Relaxed structures: Pm-3m SrMnO3(100) on P-1 HfZrO4(001) [baddeleyite (001)]

1 cell of SrMnO3(100) on 1 of HfZrO4(001), with [01-1] along [100]; the film is strained by −3.1% and −4.5% in the plane and +3.1% along its normal. The learned potential PET-MAD placed the film on the substrate, for up to three pairs of terminations. DFT then relaxed up to 6 Å on each side of the interface, with the rest of the substrate held and the rest of the film rigid, and the same atoms of each slab alone.

The interface (8 Hf, 12 Mn, 68 O, 12 Sr and 8 Zr atoms), relaxed in r2SCAN+rVV10:
108
Lattice="5.1182 0 0 0.0125 5.1936 0 0 0 57.6" pbc="T T F"
O 2.811 3.72 6.934
O 5.106 1.075 7.277
Zr 1.569 5.01 7.83
Hf 3.939 2.479 8.111
O 0.357 3.677 8.593
O 2.361 1.356 9
O 2.75 3.999 9.504
O 4.689 1.725 10.041
Hf 1.266 2.856 10.416
Zr 3.507 0.26 10.797
O 0.067 4.308 11.161
O 1.918 1.36 11.756
O 2.393 3.861 12.066
O 4.216 0.894 12.752
Zr 0.838 4.999 13.027
Hf 3.048 2.41 13.455
O 4.775 3.48 13.732
O 1.483 1.296 14.436
O 1.979 3.943 14.652
O 3.805 1.758 15.355
Hf 0.415 2.828 15.633
Zr 2.624 0.239 16.06
O 4.364 4.344 16.336
O 1.045 1.368 17.048
O 1.555 3.859 17.264
O 3.354 0.883 17.976
Zr 5.094 4.988 18.251
Hf 2.185 2.399 18.679
O 3.913 3.469 18.956
O 0.621 1.284 19.66
O 1.117 3.932 19.876
O 2.943 1.747 20.579
Hf 4.67 2.817 20.856
Zr 1.762 0.228 21.284
O 3.502 4.333 21.56
O 0.198 1.355 22.25
O 0.679 3.855 22.56
O 2.526 0.922 23.158
Zr 4.218 4.983 23.511
Hf 1.308 2.35 23.915
O 3 3.524 24.276
O 4.913 1.246 24.803
O 0.262 3.872 25.319
O 2.204 1.531 25.749
Hf 3.756 2.745 26.107
Zr 1.054 0.152 26.619
O 2.747 4.159 27.095
O 4.88 1.597 27.27
O 1.024 0.013 28.676
Mn 5.041 1.591 29.128
O 1.439 2.64 29.073
Mn 2.569 4.119 29.08
O 3.627 0.405 29.235
O 3.988 3.029 29.208
O 2.428 4.209 31.023
Sr 5.077 4.181 31.032
O 0.049 1.526 31.059
Sr 2.542 1.596 31.064
O 3.931 0.154 32.985
O 1.38 0.418 33.037
Mn 5.094 1.577 32.994
O 3.685 2.76 32.961
O 1.117 3.015 33.014
Mn 2.523 4.182 32.997
Sr 2.528 1.588 34.946
O 5.087 1.588 34.946
O 2.534 4.185 34.946
Sr 5.093 4.184 34.946
O 1.244 0.288 36.899
O 3.804 0.29 36.899
Mn 5.087 1.588 36.899
O 1.251 2.887 36.899
O 3.809 2.884 36.899
Mn 2.534 4.185 36.899
Sr 2.528 1.588 38.851
O 5.087 1.588 38.851
O 2.534 4.185 38.851
Sr 5.093 4.184 38.851
O 1.244 0.288 40.804
O 3.804 0.29 40.803
Mn 5.087 1.588 40.803
O 1.251 2.887 40.803
O 3.809 2.884 40.804
Mn 2.534 4.185 40.803
Sr 2.528 1.588 42.756
O 5.087 1.588 42.756
O 2.534 4.185 42.756
Sr 5.093 4.184 42.756
O 1.244 0.288 44.709
O 3.804 0.29 44.708
Mn 5.087 1.588 44.708
O 1.251 2.887 44.708
O 3.809 2.884 44.709
Mn 2.534 4.185 44.708
Sr 2.527 1.589 46.653
O 5.087 1.588 46.662
O 2.534 4.185 46.662
Sr 5.093 4.186 46.652
O 1.249 0.291 48.616
O 3.809 0.285 48.617
O 1.249 2.889 48.617
O 3.807 2.881 48.616
Mn 5.088 1.587 48.651
Mn 2.535 4.184 48.651
Sr 2.53 1.59 50.48
Sr 5.095 4.186 50.48
O 5.088 1.587 50.573
O 2.535 4.183 50.573

The strained slab of Pm-3m SrMnO3(100) alone (12 Mn, 36 O and 12 Sr atoms), relaxed in r2SCAN+rVV10:
60
Lattice="5.1182 0 0 0.0125 5.1936 0 0 0 35.84" pbc="T T F"
O 1.124 0.183 7.228
O 3.682 0.395 7.232
O 1.345 2.778 7.232
O 3.904 2.991 7.228
Mn 5.072 1.587 7.358
Mn 2.52 4.184 7.358
Sr 2.513 1.587 9.114
Sr 5.079 4.184 9.11
O 5.073 1.587 9.195
O 2.52 4.183 9.195
O 3.956 0.123 11.146
O 1.397 0.455 11.146
O 3.629 2.72 11.147
O 1.071 3.051 11.146
Mn 5.072 1.587 11.174
Mn 2.519 4.184 11.174
Sr 2.513 1.587 13.095
O 5.073 1.587 13.095
O 2.52 4.184 13.095
Sr 5.078 4.184 13.095
O 1.229 0.287 15.047
O 3.789 0.29 15.047
Mn 5.072 1.587 15.047
O 1.236 2.887 15.047
O 3.794 2.884 15.047
Mn 2.519 4.184 15.047
Sr 2.513 1.587 17
O 5.073 1.587 17
O 2.52 4.184 17
Sr 5.078 4.184 17
O 1.229 0.287 18.952
O 3.789 0.29 18.952
Mn 5.072 1.587 18.952
O 1.236 2.887 18.952
O 3.794 2.884 18.952
Mn 2.519 4.184 18.952
Sr 2.513 1.587 20.904
O 5.073 1.587 20.905
O 2.52 4.184 20.905
Sr 5.078 4.184 20.904
O 1.229 0.287 22.857
O 3.789 0.29 22.857
Mn 5.072 1.587 22.857
O 1.236 2.887 22.857
O 3.794 2.884 22.857
Mn 2.519 4.184 22.857
Sr 2.512 1.588 24.802
O 5.072 1.587 24.811
O 2.52 4.184 24.811
Sr 5.078 4.185 24.801
O 1.234 0.291 26.765
O 3.794 0.285 26.765
Mn 5.073 1.587 26.8
O 1.234 2.888 26.765
O 3.792 2.88 26.764
Mn 2.52 4.183 26.8
Sr 2.515 1.589 28.628
Sr 5.08 4.186 28.628
O 5.074 1.586 28.722
O 2.521 4.182 28.722

The interface (8 Hf, 12 Mn, 68 O, 12 Sr and 8 Zr atoms), relaxed in r2SCAN+rVV10:
108
Lattice="5.1182 0 0 0.0125 5.1936 0 0 0 57.6" pbc="T T F"
O 3.239 4.133 6.984
O 0.469 1.612 7.305
Hf 2.005 2.866 7.908
Zr 4.379 0.219 8.113
O 0.769 4.178 8.649
O 2.803 1.336 9.044
O 3.156 3.843 9.567
O 5.11 0.973 10.084
Zr 1.675 5.004 10.477
Hf 3.931 2.415 10.86
O 0.477 3.546 11.225
O 2.356 1.329 11.811
O 2.816 3.974 12.128
O 4.668 1.769 12.799
Hf 1.277 2.839 13.076
Zr 3.487 0.25 13.504
O 0.108 4.355 13.779
O 1.907 1.379 14.491
O 2.418 3.871 14.707
O 4.216 0.894 15.42
Zr 0.838 4.999 15.695
Hf 3.048 2.41 16.123
O 4.775 3.48 16.4
O 1.483 1.296 17.103
O 1.979 3.943 17.319
O 3.805 1.758 18.023
Hf 0.415 2.828 18.3
Zr 2.624 0.239 18.728
O 4.364 4.344 19.003
O 1.045 1.368 19.715
O 1.555 3.859 19.931
O 3.354 0.883 20.643
Zr 5.094 4.988 20.919
Hf 2.185 2.399 21.347
O 3.913 3.469 21.624
O 0.642 1.269 22.298
O 1.108 3.915 22.622
O 2.981 1.687 23.209
Hf 4.645 2.81 23.554
Zr 1.764 0.247 23.972
O 3.463 4.245 24.368
O 0.272 1.403 24.849
O 0.702 3.939 25.408
O 2.639 1.028 25.824
Zr 4.186 5.005 26.279
Hf 1.476 2.434 26.59
O 3.106 3.547 27.114
O 0.1 1.171 27.275
O 1.404 2.618 28.695
O 4.424 4.737 28.945
O 1.839 0.007 29.002
Mn 2.926 3.687 29.043
Mn 0.296 1.051 29.096
O 4.002 2.208 29.278
O 0.383 1.033 31.025
Sr 2.882 1.039 31.047
Sr 0.314 3.637 30.965
O 2.812 3.676 30.988
O 4.294 2.481 32.93
Mn 0.323 1.044 32.959
O 1.736 2.208 32.975
Mn 2.875 3.644 32.959
O 1.464 4.799 32.988
O 4.032 5.071 32.95
O 0.315 1.041 34.91
Sr 2.873 1.041 34.91
Sr 0.32 3.638 34.91
O 2.88 3.638 34.91
Mn 0.314 1.041 36.863
O 1.596 2.34 36.863
O 4.155 2.338 36.863
Mn 2.88 3.638 36.863
O 1.602 4.935 36.863
O 4.162 4.937 36.863
O 0.315 1.041 38.815
Sr 2.873 1.041 38.815
Sr 0.32 3.638 38.815
O 2.88 3.638 38.815
Mn 0.314 1.041 40.768
O 1.596 2.34 40.767
O 4.155 2.338 40.768
Mn 2.88 3.638 40.768
O 1.602 4.935 40.768
O 4.162 4.937 40.767
O 0.315 1.041 42.72
Sr 2.873 1.041 42.72
Sr 0.32 3.638 42.72
O 2.88 3.638 42.72
Mn 0.314 1.041 44.672
O 1.596 2.34 44.672
O 4.155 2.338 44.673
Mn 2.88 3.638 44.672
O 1.602 4.935 44.673
O 4.162 4.937 44.672
O 0.314 1.041 46.626
Sr 2.873 1.042 46.617
Sr 0.32 3.639 46.616
O 2.88 3.638 46.627
Mn 0.315 1.04 48.615
O 1.594 2.342 48.581
O 4.153 2.334 48.58
Mn 2.88 3.637 48.615
O 1.607 4.938 48.58
O 4.167 4.932 48.581
Sr 2.876 1.043 50.444
Sr 0.323 3.639 50.444
O 0.316 1.04 50.537
O 2.881 3.636 50.537

The interface (8 Hf, 12 Mn, 68 O, 12 Sr and 8 Zr atoms), relaxed in r2SCAN+rVV10:
108
Lattice="5.1182 0 0 0.0125 5.1936 0 0 0 57.6" pbc="T T F"
O 2.811 3.72 6.709
O 5.106 1.075 7.051
Zr 1.569 5.01 7.605
Hf 3.939 2.479 7.886
O 0.357 3.677 8.367
O 2.361 1.356 8.774
O 2.75 3.999 9.279
O 4.689 1.725 9.815
Hf 1.266 2.856 10.19
Zr 3.507 0.26 10.572
O 0.067 4.308 10.935
O 1.918 1.36 11.531
O 2.393 3.861 11.841
O 4.216 0.894 12.527
Zr 0.838 4.999 12.802
Hf 3.048 2.41 13.23
O 4.775 3.48 13.507
O 1.483 1.296 14.211
O 1.979 3.943 14.427
O 3.805 1.758 15.13
Hf 0.415 2.828 15.407
Zr 2.624 0.239 15.835
O 4.364 4.344 16.11
O 1.045 1.368 16.822
O 1.555 3.859 17.038
O 3.354 0.883 17.751
Zr 5.094 4.988 18.026
Hf 2.185 2.399 18.454
O 3.913 3.469 18.731
O 0.621 1.284 19.434
O 1.117 3.932 19.65
O 2.943 1.747 20.354
Hf 4.67 2.817 20.631
Zr 1.762 0.228 21.059
O 3.502 4.333 21.334
O 0.189 1.348 22.028
O 0.683 3.841 22.311
O 2.49 0.863 22.981
Zr 4.224 4.972 23.273
Hf 1.304 2.356 23.684
O 3.061 3.426 23.924
O 4.905 1.232 24.596
O 0.307 3.891 25.041
O 2.116 1.656 25.629
Hf 3.765 2.779 25.823
Zr 0.975 0.193 26.391
O 2.897 4.357 26.666
O 4.829 1.719 27.124
O 0.912 5.013 28.432
Sr 3.455 0.021 28.963
Sr 0.826 2.587 29.108
O 3.339 2.614 29.255
O 2.261 1.07 31.036
O 4.849 1.432 31.043
Mn 3.37 2.579 31.031
O 4.504 4.067 31.043
O 1.91 3.704 31.14
Mn 0.831 5.167 31.239
Sr 0.81 2.566 33.104
O 3.381 2.557 33.134
O 0.808 5.183 33.06
Sr 3.376 5.159 33.083
O 2.088 1.267 35.037
O 4.647 1.265 35.038
Mn 3.372 2.565 35.038
O 2.094 3.862 35.038
O 4.654 3.864 35.037
Mn 0.819 5.162 35.038
Sr 0.812 2.565 36.99
O 3.372 2.565 36.99
O 0.819 5.162 36.99
Sr 3.378 5.161 36.99
O 2.088 1.267 38.942
O 4.647 1.265 38.943
Mn 3.372 2.565 38.943
O 2.094 3.862 38.943
O 4.654 3.864 38.942
Mn 0.819 5.162 38.943
Sr 0.812 2.565 40.895
O 3.372 2.565 40.895
O 0.819 5.162 40.895
Sr 3.378 5.161 40.895
O 2.088 1.267 42.847
O 4.647 1.265 42.847
Mn 3.372 2.565 42.847
O 2.094 3.862 42.847
O 4.654 3.864 42.847
Mn 0.819 5.162 42.847
Sr 0.812 2.565 44.8
O 3.372 2.565 44.8
O 0.819 5.162 44.8
Sr 3.378 5.161 44.8
O 2.242 1.111 46.774
O 4.802 1.42 46.773
Mn 3.372 2.563 46.762
O 1.942 3.706 46.774
O 4.503 4.018 46.772
Mn 0.82 5.16 46.762
O 3.375 2.564 48.74
O 0.818 5.16 48.739
Sr 0.815 2.565 48.794
Sr 3.378 5.162 48.794
Mn 3.374 2.564 50.651
Mn 0.82 5.16 50.651
O 4.469 1.074 50.775
O 1.914 1.453 50.766
O 4.836 3.671 50.769
O 2.276 4.05 50.772

The strained slab of Pm-3m SrMnO3(100) alone (12 Mn, 36 O and 12 Sr atoms), relaxed in r2SCAN+rVV10:
60
Lattice="5.1182 0 0 0.0125 5.1936 0 0 0 35.84" pbc="T T F"
O 3.357 2.561 7.12
O 0.804 5.157 7.12
Sr 0.798 2.561 7.228
Sr 3.364 5.157 7.226
O 2.233 1.103 9.069
O 4.793 1.421 9.069
Mn 3.357 2.561 9.051
O 1.921 3.7 9.069
O 4.482 4.017 9.068
Mn 0.804 5.157 9.051
O 3.358 2.561 11.048
O 0.805 5.157 11.048
Sr 0.798 2.56 11.087
Sr 3.364 5.157 11.088
O 2.075 1.263 12.997
O 4.633 1.26 12.998
Mn 3.358 2.56 12.998
O 2.08 3.857 12.998
O 4.64 3.86 12.997
Mn 0.805 5.157 12.998
Sr 0.798 2.56 14.95
Sr 3.364 5.157 14.95
O 3.358 2.56 14.95
O 0.805 5.157 14.95
O 2.075 1.263 16.902
O 4.633 1.26 16.902
Mn 3.358 2.56 16.902
O 2.08 3.857 16.902
O 4.64 3.86 16.902
Mn 0.805 5.157 16.902
Sr 0.798 2.56 18.855
O 3.358 2.56 18.855
O 0.805 5.157 18.855
Sr 3.364 5.157 18.855
O 2.075 1.263 20.807
O 4.633 1.26 20.807
Mn 3.358 2.56 20.807
O 2.08 3.857 20.807
O 4.64 3.86 20.807
Mn 0.805 5.157 20.807
Sr 0.798 2.56 22.759
O 3.358 2.56 22.76
O 0.805 5.157 22.76
Sr 3.364 5.157 22.759
O 2.228 1.107 24.734
O 4.788 1.415 24.733
Mn 3.359 2.559 24.722
O 1.929 3.701 24.734
O 4.489 4.013 24.732
Mn 0.806 5.156 24.722
O 3.361 2.559 26.7
O 0.804 5.156 26.699
Sr 0.801 2.56 26.754
Sr 3.364 5.158 26.754
Mn 3.36 2.56 28.611
Mn 0.806 5.156 28.611
O 4.455 1.069 28.735
O 1.9 1.449 28.725
O 4.822 3.667 28.729
O 2.262 4.046 28.732
